Relaxed structures: P4/nmm SrTiN2(001) on Fm-3m CaS(100)

1 cell of SrTiN2(001) on 1 of CaS(100), with [010] along [011]; the film is strained by +3.7% and +3.7% in the plane and −2.3% along its normal. The learned potential PET-MAD placed the film on the substrate, for up to three pairs of terminations. DFT then relaxed up to 6 Å on each side of the interface, with the rest of the substrate held and the rest of the film rigid, and the same atoms of each slab alone.

The interface (7 Ca, 12 N, 7 S, 6 Sr and 6 Ti atoms), relaxed in r2SCAN+rVV10:
38
Lattice="4.0193 0 0 0 4.0193 0 0 0 53.76" pbc="T T F"
S 2.013 2.008 6.996
Ca 0.003 4.017 7.077
Ca 2.012 2.009 9.836
S 0.001 4.019 9.87
Ca 0 0 12.693
S 2.01 2.01 12.693
S 0 0 15.535
Ca 2.01 2.01 15.535
Ca 0 0 18.377
S 2.01 2.01 18.377
S 0.002 0.002 21.234
Ca 2.012 2.012 21.193
S 2.014 2.013 23.988
Ca 0.004 0.004 24.152
N 0.006 0.004 26.76
Sr 2.013 2.015 26.792
Ti 0.006 0.005 28.563
N 2.016 0.005 29.209
N 0.006 2.015 29.209
Ti 2.017 2.015 29.858
Sr 0.007 0.006 31.723
N 2.018 2.015 31.66
Sr 2.016 2.016 34.212
N 0.008 0.006 34.275
Ti 0.007 0.006 36.087
N 2.018 0.006 36.723
N 0.007 2.017 36.726
Ti 2.017 2.016 37.361
Sr 0.007 0.006 39.235
N 2.018 2.015 39.172
Sr 2.016 2.016 41.724
N 0.008 0.006 41.787
Ti 0.008 0.008 43.599
N 2.015 0.009 44.231
N 0.006 2.02 44.232
Ti 2.02 2.018 44.863
N 2.019 2.014 46.664
Sr 0.017 0.01 46.757

The strained slab of P4/nmm SrTiN2(001) alone (12 N, 6 Sr and 6 Ti atoms), relaxed in r2SCAN+rVV10:
24
Lattice="4.0193 0 0 0 4.0193 0 0 0 33.6" pbc="T T F"
Sr 2.027 2.02 6.789
N 0.01 0.006 6.858
Ti 0.012 0.008 8.65
N 2.02 0.008 9.29
N 0.01 2.018 9.29
Ti 2.02 2.017 9.933
N 2.02 2.018 11.736
Sr 0.01 0.008 11.799
Sr 2.019 2.018 14.288
N 0.011 0.009 14.351
Ti 0.01 0.009 16.163
N 2.02 0.009 16.799
N 0.01 2.019 16.802
Ti 2.02 2.018 17.437
N 2.02 2.018 19.248
Sr 0.01 0.008 19.311
Sr 2.019 2.018 21.8
N 0.011 0.009 21.863
Ti 0.011 0.01 23.675
N 2.018 0.011 24.308
N 0.009 2.022 24.309
Ti 2.022 2.02 24.939
N 2.022 2.016 26.74
Sr 0.019 0.012 26.833
